Relaxed structures from a DFT study of CH2N adsorbed on Si-terminated NbSi2(10-12)

They can include metastable forms and reference structures, such as a clean host or a free molecule. Learned potentials proposed many of the starting structures, and made any amorphous part.

A slab (CH2NNb27Si60), relaxed in rev-vdW-DF2 with the first 45 atoms held:
91
Lattice="14.3393 0 0 -4.658 10.7008 0 0 0 22.5" pbc="T T F"
Si 10.837 1.617 6
Si 6.56 2.243 6.037
Si -0.275 5.184 6
Si 9.787 5.81 6.037
Si 2.952 8.751 6
Si -1.325 9.377 6.037
Si 13.782 0.504 6.487
Si 2.67 4.071 6.487
Si 5.897 7.638 6.487
Nb 8.364 0.541 6.881
Si 4.105 1.081 6.863
Nb 11.592 4.108 6.881
Si 7.332 4.648 6.863
Nb 0.479 7.674 6.881
Si 10.559 8.215 6.863
Nb 0.284 2.986 7.313
Nb 3.511 6.553 7.313
Nb 6.738 10.12 7.313
Nb 1.702 0.082 7.744
Nb 4.929 3.648 7.744
Nb 8.156 7.215 7.744
Si 9.119 3.031 7.763
Si -1.993 6.598 7.763
Si 1.234 10.165 7.763
Si 12.238 1.901 8.138
Si 1.126 5.468 8.138
Si 4.353 9.035 8.138
Si 6.803 2.023 8.588
Si 2.526 2.649 8.626
Si 10.03 5.59 8.588
Si 5.753 6.216 8.626
Si -1.082 9.157 8.588
Si 8.981 9.783 8.626
Si 9.748 0.911 9.076
Si -1.364 4.478 9.076
Si 1.863 8.045 9.076
Nb 4.331 0.947 9.47
Si 0.071 1.487 9.451
Nb 7.558 4.514 9.47
Si 3.298 5.054 9.451
Nb 10.785 8.081 9.47
Si 6.525 8.621 9.451
Nb 10.589 3.393 9.901
Nb -0.523 6.96 9.901
Nb 2.704 10.526 9.901
Nb 12.009 0.488 10.305
Si 5.075 3.42 10.319
Nb 0.891 4.059 10.304
Si 8.319 6.997 10.336
Si -2.8 10.557 10.319
Nb 4.124 7.624 10.353
Si 8.227 2.299 10.702
Si 11.454 5.861 10.699
Si 0.334 9.439 10.713
Si 6.002 5.984 11.144
Si 2.719 2.428 11.245
Si 12.822 3.047 11.167
Si 1.729 6.633 11.186
Si 4.965 10.198 11.192
Si 9.215 9.583 11.253
Si 5.703 1.315 11.706
Si 8.931 4.872 11.689
Si -2.176 8.451 11.704
Nb 0.313 1.385 12.043
Nb 3.529 4.939 12.043
Nb 6.808 8.497 12.118
Si 10.434 1.907 12.214
Si -0.654 5.467 12.218
Si 2.537 9.052 12.171
Nb 3.353 0.202 12.4
Nb 6.589 3.747 12.393
Nb 9.801 7.338 12.443
Nb 7.961 0.88 12.846
Si 12.244 0.337 12.906
Si 1.153 3.823 12.935
Nb 11.181 4.475 12.865
Nb 0.078 8.02 12.873
Si 4.504 7.259 13.064
Si 4.184 2.613 13.203
Si -3.629 9.764 13.221
Si 6.699 6.066 13.467
Si 12.926 2.742 13.582
Si 8.927 3.288 13.615
Si 1.739 6.209 13.583
Si -2.197 6.877 13.612
Si 4.738 9.605 13.576
Si 1.025 10.429 13.609
N 8.003 7.334 13.696
C 7.612 8.425 14.436
H 8.395 9.12 14.748
H 6.761 8.325 15.122

A slab (CH2NNb27Si60), relaxed in rev-vdW-DF2 with the first 45 atoms held:
91
Lattice="14.3393 0 0 -4.658 10.7008 0 0 0 22.5" pbc="T T F"
Si 10.837 1.617 6
Si 6.56 2.243 6.037
Si -0.275 5.184 6
Si 9.787 5.81 6.037
Si 2.952 8.751 6
Si -1.325 9.377 6.037
Si 13.782 0.504 6.487
Si 2.67 4.071 6.487
Si 5.897 7.638 6.487
Nb 8.364 0.541 6.881
Si 4.105 1.081 6.863
Nb 11.592 4.108 6.881
Si 7.332 4.648 6.863
Nb 0.479 7.674 6.881
Si 10.559 8.215 6.863
Nb 0.284 2.986 7.313
Nb 3.511 6.553 7.313
Nb 6.738 10.12 7.313
Nb 1.702 0.082 7.744
Nb 4.929 3.648 7.744
Nb 8.156 7.215 7.744
Si 9.119 3.031 7.763
Si -1.993 6.598 7.763
Si 1.234 10.165 7.763
Si 12.238 1.901 8.138
Si 1.126 5.468 8.138
Si 4.353 9.035 8.138
Si 6.803 2.023 8.588
Si 2.526 2.649 8.626
Si 10.03 5.59 8.588
Si 5.753 6.216 8.626
Si -1.082 9.157 8.588
Si 8.981 9.783 8.626
Si 9.748 0.911 9.076
Si -1.364 4.478 9.076
Si 1.863 8.045 9.076
Nb 4.331 0.947 9.47
Si 0.071 1.487 9.451
Nb 7.558 4.514 9.47
Si 3.298 5.054 9.451
Nb 10.785 8.081 9.47
Si 6.525 8.621 9.451
Nb 10.589 3.393 9.901
Nb -0.523 6.96 9.901
Nb 2.704 10.526 9.901
Nb 12.006 0.495 10.305
Si 5.089 3.417 10.335
Nb 0.901 4.06 10.339
Si 8.321 6.993 10.326
Nb 4.117 7.624 10.302
Si -2.806 10.556 10.323
Si 8.238 2.287 10.69
Si 11.455 5.87 10.716
Si 0.341 9.434 10.705
Si 2.778 2.42 11.168
Si 12.845 3.073 11.183
Si 5.957 6.014 11.218
Si 1.727 6.631 11.182
Si 9.177 9.562 11.249
Si 4.945 10.192 11.163
Si 5.705 1.307 11.685
Si 8.954 4.86 11.704
Si -2.175 8.448 11.705
Nb 0.302 1.37 12.047
Nb 6.756 8.525 12.043
Nb 3.56 4.925 12.059
Si 10.473 1.895 12.212
Si -0.652 5.476 12.195
Si 2.565 9.044 12.223
Nb 3.362 0.182 12.411
Nb 9.823 7.337 12.414
Nb 6.562 3.792 12.461
Si 12.265 0.25 12.94
Nb 7.958 0.911 12.862
Nb 11.194 4.453 12.881
Si 4.348 7.41 12.927
Nb 0.089 8.018 12.854
Si 1.257 3.736 13.007
Si 7.492 6.235 13.114
Si -3.699 9.753 13.206
Si 3.494 2.525 13.481
Si 12.852 2.636 13.578
Si 8.95 3.269 13.615
N 4.68 3.863 13.631
Si 1.648 6.128 13.587
Si -2.18 6.855 13.603
Si 4.994 9.827 13.57
Si 1.045 10.437 13.615
C 5.593 4.372 14.54
H 5.453 5.415 14.847
H 5.975 3.701 15.318

A slab (CH2NNb27Si60), relaxed in rev-vdW-DF2 with the first 45 atoms held:
91
Lattice="14.3393 0 0 -4.658 10.7008 0 0 0 22.5" pbc="T T F"
Si 10.837 1.617 6
Si 6.56 2.243 6.037
Si -0.275 5.184 6
Si 9.787 5.81 6.037
Si 2.952 8.751 6
Si -1.325 9.377 6.037
Si 13.782 0.504 6.487
Si 2.67 4.071 6.487
Si 5.897 7.638 6.487
Nb 8.364 0.541 6.881
Si 4.105 1.081 6.863
Nb 11.592 4.108 6.881
Si 7.332 4.648 6.863
Nb 0.479 7.674 6.881
Si 10.559 8.215 6.863
Nb 0.284 2.986 7.313
Nb 3.511 6.553 7.313
Nb 6.738 10.12 7.313
Nb 1.702 0.082 7.744
Nb 4.929 3.648 7.744
Nb 8.156 7.215 7.744
Si 9.119 3.031 7.763
Si -1.993 6.598 7.763
Si 1.234 10.165 7.763
Si 12.238 1.901 8.138
Si 1.126 5.468 8.138
Si 4.353 9.035 8.138
Si 6.803 2.023 8.588
Si 2.526 2.649 8.626
Si 10.03 5.59 8.588
Si 5.753 6.216 8.626
Si -1.082 9.157 8.588
Si 8.981 9.783 8.626
Si 9.748 0.911 9.076
Si -1.364 4.478 9.076
Si 1.863 8.045 9.076
Nb 4.331 0.947 9.47
Si 0.071 1.487 9.451
Nb 7.558 4.514 9.47
Si 3.298 5.054 9.451
Nb 10.785 8.081 9.47
Si 6.525 8.621 9.451
Nb 10.589 3.393 9.901
Nb -0.523 6.96 9.901
Nb 2.704 10.526 9.901
Nb 12.003 0.496 10.317
Si 5.091 3.452 10.313
Nb 0.898 4.061 10.304
Si 8.313 6.993 10.32
Nb 4.122 7.626 10.315
Si -2.799 10.559 10.324
Si 8.221 2.305 10.708
Si 11.44 5.869 10.708
Si 0.337 9.429 10.712
Si 12.825 3.068 11.181
Si 5.962 5.996 11.236
Si 1.705 6.619 11.214
Si 4.948 10.201 11.18
Si 2.739 2.445 11.319
Si 9.17 9.559 11.26
Si 5.713 1.302 11.695
Si 8.924 4.907 11.715
Si -2.181 8.455 11.729
Nb 0.302 1.376 12.022
Nb 3.537 4.961 11.982
Nb 6.749 8.505 12.051
Si 10.444 1.906 12.203
Si -0.686 5.517 12.221
Si 2.559 9.082 12.193
Nb 3.353 0.184 12.404
Nb 6.578 3.76 12.399
Nb 9.8 7.338 12.414
Nb 7.952 0.905 12.87
Si 0.865 3.782 12.928
Nb 11.18 4.458 12.863
Nb 0.094 8.026 12.867
Si 12.267 0.236 12.952
Si 4.322 7.429 12.952
Si 7.378 6.181 13.232
Si -3.686 9.775 13.214
Si 4.187 2.711 13.326
Si 12.808 2.6 13.598
Si 8.908 3.313 13.599
Si -2.207 6.879 13.633
Si 4.946 9.79 13.586
Si 1.006 10.461 13.625
Si 2.03 6.426 13.697
N 2.233 4.568 13.816
C 3.071 3.684 14.678
H 2.441 3.046 15.32
H 3.741 4.287 15.309

A slab (CH2NNb27Si60), relaxed in rev-vdW-DF2 with the first 45 atoms held:
91
Lattice="14.3393 0 0 -4.658 10.7008 0 0 0 22.5" pbc="T T F"
Si 10.837 1.617 6
Si 6.56 2.243 6.037
Si -0.275 5.184 6
Si 9.787 5.81 6.037
Si 2.952 8.751 6
Si -1.325 9.377 6.037
Si 13.782 0.504 6.487
Si 2.67 4.071 6.487
Si 5.897 7.638 6.487
Nb 8.364 0.541 6.881
Si 4.105 1.081 6.863
Nb 11.592 4.108 6.881
Si 7.332 4.648 6.863
Nb 0.479 7.674 6.881
Si 10.559 8.215 6.863
Nb 0.284 2.986 7.313
Nb 3.511 6.553 7.313
Nb 6.738 10.12 7.313
Nb 1.702 0.082 7.744
Nb 4.929 3.648 7.744
Nb 8.156 7.215 7.744
Si 9.119 3.031 7.763
Si -1.993 6.598 7.763
Si 1.234 10.165 7.763
Si 12.238 1.901 8.138
Si 1.126 5.468 8.138
Si 4.353 9.035 8.138
Si 6.803 2.023 8.588
Si 2.526 2.649 8.626
Si 10.03 5.59 8.588
Si 5.753 6.216 8.626
Si -1.082 9.157 8.588
Si 8.981 9.783 8.626
Si 9.748 0.911 9.076
Si -1.364 4.478 9.076
Si 1.863 8.045 9.076
Nb 4.331 0.947 9.47
Si 0.071 1.487 9.451
Nb 7.558 4.514 9.47
Si 3.298 5.054 9.451
Nb 10.785 8.081 9.47
Si 6.525 8.621 9.451
Nb 10.589 3.393 9.901
Nb -0.523 6.96 9.901
Nb 2.704 10.526 9.901
Nb 12.008 0.485 10.308
Si 5.071 3.417 10.305
Nb 0.888 4.059 10.304
Si 8.332 7.008 10.325
Nb 4.122 7.625 10.341
Si -2.801 10.559 10.322
Si 8.236 2.29 10.704
Si 11.466 5.849 10.696
Si 0.342 9.434 10.712
Si 12.82 3.045 11.159
Si 6.017 5.999 11.151
Si 1.729 6.62 11.173
Si 9.221 9.589 11.208
Si 4.954 10.183 11.177
Si 2.717 2.431 11.25
Si 5.703 1.301 11.71
Si 8.934 4.862 11.682
Si -2.161 8.444 11.692
Nb 0.302 1.388 12.047
Nb 3.554 4.938 12.065
Nb 6.826 8.48 12.09
Si 10.429 1.936 12.239
Si -0.654 5.479 12.226
Si 2.553 9.06 12.199
Nb 3.355 0.198 12.405
Nb 6.546 3.727 12.37
Nb 9.746 7.38 12.477
Si 12.211 0.331 12.928
Nb 7.972 0.88 12.852
Si 1.16 3.848 12.934
Nb 11.171 4.481 12.872
Nb 0.077 8.021 12.87
Si 4.41 7.396 13.003
Si 4.185 2.591 13.201
Si -3.616 9.798 13.18
Si 12.94 2.772 13.572
Si 8.869 3.341 13.616
Si 6.267 5.955 13.583
Si 1.808 6.286 13.581
Si -2.213 6.888 13.612
N 8.039 7.547 13.565
Si 4.962 9.775 13.602
Si 1.032 10.431 13.617
C 7.485 6.962 14.738
H 8.179 6.35 15.337
H 6.905 7.664 15.361

A slab (CH2NNb27Si60), relaxed in rev-vdW-DF2 with the first 45 atoms held:
91
Lattice="14.3393 0 0 -4.658 10.7008 0 0 0 22.5" pbc="T T F"
Si 10.837 1.617 6
Si 6.56 2.243 6.037
Si -0.275 5.184 6
Si 9.787 5.81 6.037
Si 2.952 8.751 6
Si -1.325 9.377 6.037
Si 13.782 0.504 6.487
Si 2.67 4.071 6.487
Si 5.897 7.638 6.487
Nb 8.364 0.541 6.881
Si 4.105 1.081 6.863
Nb 11.592 4.108 6.881
Si 7.332 4.648 6.863
Nb 0.479 7.674 6.881
Si 10.559 8.215 6.863
Nb 0.284 2.986 7.313
Nb 3.511 6.553 7.313
Nb 6.738 10.12 7.313
Nb 1.702 0.082 7.744
Nb 4.929 3.648 7.744
Nb 8.156 7.215 7.744
Si 9.119 3.031 7.763
Si -1.993 6.598 7.763
Si 1.234 10.165 7.763
Si 12.238 1.901 8.138
Si 1.126 5.468 8.138
Si 4.353 9.035 8.138
Si 6.803 2.023 8.588
Si 2.526 2.649 8.626
Si 10.03 5.59 8.588
Si 5.753 6.216 8.626
Si -1.082 9.157 8.588
Si 8.981 9.783 8.626
Si 9.748 0.911 9.076
Si -1.364 4.478 9.076
Si 1.863 8.045 9.076
Nb 4.331 0.947 9.47
Si 0.071 1.487 9.451
Nb 7.558 4.514 9.47
Si 3.298 5.054 9.451
Nb 10.785 8.081 9.47
Si 6.525 8.621 9.451
Nb 10.589 3.393 9.901
Nb -0.523 6.96 9.901
Nb 2.704 10.526 9.901
Nb 12 0.503 10.312
Si 5.082 3.423 10.321
Nb 0.896 4.048 10.322
Si 8.317 6.996 10.32
Nb 4.122 7.633 10.311
Si -2.798 10.563 10.324
Si 8.216 2.299 10.707
Si 11.435 5.876 10.713
Si 0.339 9.434 10.706
Si 2.763 2.434 11.229
Si 12.819 3.076 11.187
Si 5.959 6.002 11.244
Si 1.72 6.622 11.167
Si 4.949 10.195 11.165
Si 9.171 9.585 11.268
Si 5.703 1.327 11.71
Si 8.938 4.897 11.716
Si -2.193 8.461 11.711
Nb 3.552 4.957 12.044
Nb 0.303 1.422 12.056
Nb 6.762 8.527 12.052
Si 10.407 1.879 12.172
Si -0.706 5.501 12.206
Si 2.582 9.059 12.213
Nb 3.365 0.193 12.404
Nb 6.586 3.768 12.408
Nb 9.804 7.343 12.409
Nb 11.213 4.446 12.837
Nb 7.955 0.898 12.866
Si 1.211 4.151 12.948
Si 4.401 7.449 12.936
Nb 0.072 8.049 12.865
Si 12.249 0.349 12.955
Si 4.22 2.638 13.219
Si 7.419 6.204 13.204
Si -3.694 9.773 13.22
Si 8.931 3.29 13.61
Si 2.023 6.557 13.597
Si -2.198 6.873 13.63
Si 5.059 9.9 13.584
Si 1.027 10.444 13.614
N 0.554 2.724 13.739
Si 12.781 2.619 13.86
C -0.045 2.527 15.052
H 0.18 1.543 15.485
H 0.102 3.356 15.758
